Relaxed crystal structures

Ca4HfZr3S12 (R3), relaxed in r2SCAN:
{"group": "R3", "cell": {"a": 6.674, "c": 37.152}, "sites": [["Ca", "3a", 0, 0, 0.1781], ["Ca", "3a", 0, 0, 0.822], ["Ca", "3a", 0, 0, 0.6785], ["Ca", "3a", 0, 0, 0.3222], ["Hf", "3a", 0, 0, 0.079], ["Zr", "3a", 0, 0, 0.9214], ["Zr", "3a", 0, 0, 0.5789], ["Zr", "3a", 0, 0, 0.4213], ["S", "9b", 0.6818, 0.9647, 0.1229], ["S", "9b", 0.6796, 0.9628, 0.6234], ["S", "9b", 0.3205, 0.0373, 0.8768], ["S", "9b", 0.323, 0.04, 0.377]]}

HfZr3I4F12 (C2/m), relaxed in r2SCAN:
{"group": "C2/m", "cell": {"a": 11.377, "b": 11.378, "c": 13.551, "beta": 99.97}, "sites": [["Hf", "4i", 0.2137, 0, 0.1581], ["Zr", "4i", 0.8514, 0, 0.1575], ["Zr", "8j", 0.0327, 0.3186, 0.1584], ["I", "4i", 0.254, 0, 0.3608], ["I", "4i", 0.8928, 0, 0.3603], ["I", "8j", 0.0753, 0.3196, 0.3615], ["F", "4i", 0.1875, 0, 0.0017], ["F", "4g", 0, 0.3125, 0], ["F", "4i", 0.0283, 0, 0.1342], ["F", "4i", 0.5281, 0, 0.1362], ["F", "8j", 0.1455, 0.1749, 0.1486], ["F", "8j", 0.9161, 0.1761, 0.148], ["F", "8j", 0.3537, 0.1135, 0.1482], ["F", "8j", 0.7065, 0.1147, 0.147]]}

HfZr3Sn4O12 (P1), relaxed in r2SCAN:
{"group": "P1", "cell": {"a": 10.203, "b": 5.237, "c": 5.349, "alpha": 90.07, "beta": 94.61, "gamma": 89.95}, "sites": [["Hf", "1a", 0.1372, 0.0352, 0.185], ["Zr", "1a", 0.8629, 0.5351, 0.3129], ["Zr", "1a", 0.8623, 0.962, 0.814], ["Zr", "1a", 0.1367, 0.4617, 0.6862], ["Sn", "1a", 0.3632, 0.9718, 0.7265], ["Sn", "1a", 0.6356, 0.4716, 0.7722], ["Sn", "1a", 0.6356, 0.0261, 0.273], ["Sn", "1a", 0.3632, 0.5268, 0.2274], ["O", "1a", 0.0316, 0.3199, 0.3459], ["O", "1a", 0.9688, 0.8227, 0.1556], ["O", "1a", 0.9674, 0.6725, 0.6552], ["O", "1a", 0.0322, 0.173, 0.8475], ["O", "1a", 0.228, 0.7512, 0.4412], ["O", "1a", 0.7696, 0.249, 0.0577], ["O", "1a", 0.7698, 0.2478, 0.5579], ["O", "1a", 0.2287, 0.7501, 0.943], ["O", "1a", 0.2711, 0.243, 0.4715], ["O", "1a", 0.7282, 0.7433, 0.0264], ["O", "1a", 0.7277, 0.7536, 0.5262], ["O", "1a", 0.2711, 0.2541, 0.974]]}

HfZr3Sn4O12 (P1), relaxed in HSEsol:
{"group": "P1", "cell": {"a": 10.006, "b": 5.188, "c": 5.29, "alpha": 90.05, "beta": 94.76, "gamma": 89.96}, "sites": [["Hf", "1a", 0.1392, 0.0346, 0.185], ["Zr", "1a", 0.8612, 0.5346, 0.3141], ["Zr", "1a", 0.8608, 0.9619, 0.815], ["Zr", "1a", 0.1386, 0.4617, 0.6859], ["Sn", "1a", 0.3682, 0.9719, 0.7279], ["Sn", "1a", 0.6313, 0.4718, 0.7719], ["Sn", "1a", 0.6313, 0.0252, 0.2725], ["Sn", "1a", 0.3682, 0.5256, 0.2285], ["O", "1a", 0.0321, 0.3205, 0.3467], ["O", "1a", 0.9682, 0.8223, 0.1552], ["O", "1a", 0.9674, 0.6728, 0.655], ["O", "1a", 0.0326, 0.1731, 0.8475], ["O", "1a", 0.2321, 0.7494, 0.4428], ["O", "1a", 0.7664, 0.248, 0.0572], ["O", "1a", 0.7666, 0.2483, 0.5574], ["O", "1a", 0.2325, 0.7501, 0.944], ["O", "1a", 0.2743, 0.2418, 0.4713], ["O", "1a", 0.7254, 0.7422, 0.0278], ["O", "1a", 0.7251, 0.7542, 0.5277], ["O", "1a", 0.2743, 0.2546, 0.9731]]}

Zr3TiSn4O12 (P1), relaxed in r2SCAN:
{"group": "P1", "cell": {"a": 10.286, "b": 5.168, "c": 5.36, "alpha": 90.2, "beta": 93.45, "gamma": 88.7}, "sites": [["Ti", "1a", 0.1202, 0.0246, 0.1733], ["Zr", "1a", 0.8674, 0.5261, 0.3085], ["Zr", "1a", 0.8623, 0.9613, 0.8066], ["Zr", "1a", 0.1336, 0.4617, 0.7105], ["Sn", "1a", 0.3542, 0.9848, 0.7328], ["Sn", "1a", 0.6374, 0.4777, 0.7729], ["Sn", "1a", 0.6367, 0.0296, 0.273], ["Sn", "1a", 0.3528, 0.5432, 0.2319], ["O", "1a", 0.0421, 0.2936, 0.3531], ["O", "1a", 0.9749, 0.8041, 0.1363], ["O", "1a", 0.9673, 0.678, 0.6337], ["O", "1a", 0.026, 0.1785, 0.8559], ["O", "1a", 0.22, 0.8213, 0.4242], ["O", "1a", 0.7737, 0.2446, 0.0628], ["O", "1a", 0.7756, 0.2497, 0.5584], ["O", "1a", 0.217, 0.7541, 0.9342], ["O", "1a", 0.2943, 0.3295, 0.5427], ["O", "1a", 0.7331, 0.7428, 0.0241], ["O", "1a", 0.7299, 0.7532, 0.5196], ["O", "1a", 0.2558, 0.2426, 1.0214]]}

HfZr3Sn4O12 (Pc), relaxed in r2SCAN:
{"group": "Pc", "cell": {"a": 24.681, "b": 3.657, "c": 6.326, "beta": 96.33}, "sites": [["Hf", "2a", 0.0597, 0.7502, 0.5926], ["Zr", "2a", 0.9428, -0.2501, 0.2092], ["Zr", "2a", 0.1765, -0.2488, -0.0241], ["Zr", "2a", 0.8252, 0.7488, 0.8255], ["Sn", "2a", 0.2955, 1.2567, 0.8602], ["Sn", "2a", 0.7062, -0.2434, 0.4412], ["Sn", "2a", 0.4431, 0.1826, 0.2316], ["Sn", "2a", 0.5585, 0.3174, 0.5699], ["O", "2a", 0.0316, 0.2498, 0.7471], ["O", "2a", 0.9717, 0.7498, 0.555], ["O", "2a", 0.1474, 0.7517, 0.63], ["O", "2a", 0.9139, 0.2494, 0.3635], ["O", "2a", 0.0879, 0.2506, 0.438], ["O", "2a", 0.8541, 0.2517, 0.6713], ["O", "2a", 0.206, 0.7439, 0.3218], ["O", "2a", 0.7349, 0.2624, 0.2868], ["O", "2a", 0.2669, 0.2375, 0.5147], ["O", "2a", 0.7956, 0.756, 0.4796], ["O", "2a", 0.5278, -0.0427, -0.2158], ["O", "2a", 0.4738, 0.5427, 0.0173]]}

HfZr3Sn4O12 (Pc), relaxed in r2SCAN:
{"group": "Pc", "cell": {"a": 20.352, "b": 5.255, "c": 5.337, "beta": 94.63}, "sites": [["Hf", "2a", 0.0554, 0.7089, 0.773], ["Zr", "2a", 0.9441, 0.7908, 0.2282], ["Zr", "2a", 0.1926, 0.7881, 0.1469], ["Zr", "2a", 0.8061, 0.712, 0.8535], ["Sn", "2a", 0.3062, 0.7234, 0.6882], ["Sn", "2a", 0.6925, 0.7766, 0.312], ["Sn", "2a", 0.4416, 0.7608, 0.2322], ["Sn", "2a", 0.5569, 0.7392, 0.7679], ["O", "2a", 0.0128, 0.9924, 0.5188], ["O", "2a", 0.9876, 0.5075, 0.4816], ["O", "2a", 0.1071, 0.4224, 0.6166], ["O", "2a", 0.8922, 0.0817, 0.379], ["O", "2a", 0.1404, 0.0819, 0.3001], ["O", "2a", 0.8581, 0.4174, 0.7002], ["O", "2a", 0.2394, 0.5015, 0.404], ["O", "2a", 0.7596, 0.9987, 0.5956], ["O", "2a", 0.2598, 0.9946, 0.4342], ["O", "2a", 0.7388, 0.5058, 0.5668], ["O", "2a", 0.5045, 0, 0.0017], ["O", "2a", 0.4941, 0.5, -0.0016]]}

HfZr3Sn4O12 (Pc), relaxed in r2SCAN:
{"group": "Pc", "cell": {"a": 21.304, "b": 5.262, "c": 5.339, "beta": 92.22}, "sites": [["Hf", "2a", 0.0684, 0.7915, 0.5584], ["Zr", "2a", 0.9375, 0.7096, 0.2117], ["Zr", "2a", 0.1738, 0.7092, 0.089], ["Zr", "2a", 0.831, 0.7896, 0.697], ["Sn", "2a", 0.3035, 0.2152, 0.9475], ["Sn", "2a", 0.701, 0.7151, 0.0096], ["Sn", "2a", 0.4473, 0.2456, 0.4995], ["Sn", "2a", 0.5575, 0.2543, 1.0165], ["O", "2a", 0.02, 0.0835, 0.7189], ["O", "2a", 0.9869, 0.5851, 0.5483], ["O", "2a", 0.1333, 0.9893, 0.8405], ["O", "2a", 0.8973, 0.0043, 0.4474], ["O", "2a", 0.1078, 0.4933, 0.3053], ["O", "2a", 0.8712, 0.5053, 0.4483], ["O", "2a", 0.219, 0.5929, 0.4413], ["O", "2a", 0.7439, 0.4021, 0.1808], ["O", "2a", 0.2612, 0.1006, 0.6034], ["O", "2a", 0.7847, 0.0884, 0.5276], ["O", "2a", 0.5046, 0.0001, 0.7584], ["O", "2a", 0.5001, 0.5001, 0.7578]]}

HfZr3Sn4O12 (Pc), relaxed in r2SCAN:
{"group": "Pc", "cell": {"a": 21.947, "b": 5.231, "c": 5.36, "beta": 92.93}, "sites": [["Hf", "2a", 0.0666, 0.7912, 0.5609], ["Zr", "2a", 0.9393, 0.7098, 0.2092], ["Zr", "2a", 0.1692, 0.7096, 0.0969], ["Zr", "2a", 0.8356, 0.7894, 0.6897], ["Sn", "2a", 0.2954, 0.217, 0.9617], ["Sn", "2a", 0.7091, 0.7169, 0.9958], ["Sn", "2a", 0.4431, 0.2644, 0.5633], ["Sn", "2a", 0.5639, 0.2355, 0.955], ["O", "2a", 0.0192, 0.0799, 0.7227], ["O", "2a", 0.9876, 0.5812, 0.5439], ["O", "2a", 0.1298, 0.9899, 0.847], ["O", "2a", 0.9003, 0.0049, 0.4432], ["O", "2a", 0.105, 0.4939, 0.3088], ["O", "2a", 0.8747, 0.5061, 0.4432], ["O", "2a", 0.2133, 0.5907, 0.4489], ["O", "2a", 0.7507, 0.4036, 0.1709], ["O", "2a", 0.2544, 0.0986, 0.6176], ["O", "2a", 0.7906, 0.0866, 0.5155], ["O", "2a", 0.532, 0.1045, 0.6011], ["O", "2a", 0.475, 0.3955, 0.9173]]}

HfZr3Sn4O12 (P1), relaxed in HSEsol:
{"group": "P1", "cell": {"a": 9.906, "b": 5.233, "c": 5.139, "alpha": 90.08, "beta": 90.06, "gamma": 89.99}, "sites": [["Hf", "1a", 0.1348, 0.0288, 0.2516], ["Zr", "1a", 0.8663, 0.9715, 0.7526], ["Zr", "1a", 0.8661, 0.5275, 0.2517], ["Zr", "1a", 0.134, 0.4714, 0.7516], ["Sn", "1a", 0.3692, 0.979, 0.7454], ["Sn", "1a", 0.6308, 0.0201, 0.2462], ["Sn", "1a", 0.6308, 0.4792, 0.7457], ["Sn", "1a", 0.3691, 0.5207, 0.2457], ["O", "1a", 0.0351, 0.3623, 0.1078], ["O", "1a", 0.9645, 0.6324, 0.6096], ["O", "1a", 0.9661, 0.8633, 0.1088], ["O", "1a", 0.0351, 0.1327, 0.6055], ["O", "1a", 0.2693, 0.2296, 0.0001], ["O", "1a", 0.7308, 0.7694, 0.501], ["O", "1a", 0.731, 0.7299, 0.001], ["O", "1a", 0.2688, 0.2691, 0.4991], ["O", "1a", 0.2347, 0.7584, 0.4984], ["O", "1a", 0.7642, 0.2412, 0.9998], ["O", "1a", 0.7642, 0.2576, 0.4997], ["O", "1a", 0.2354, 0.7427, 0.9997]]}
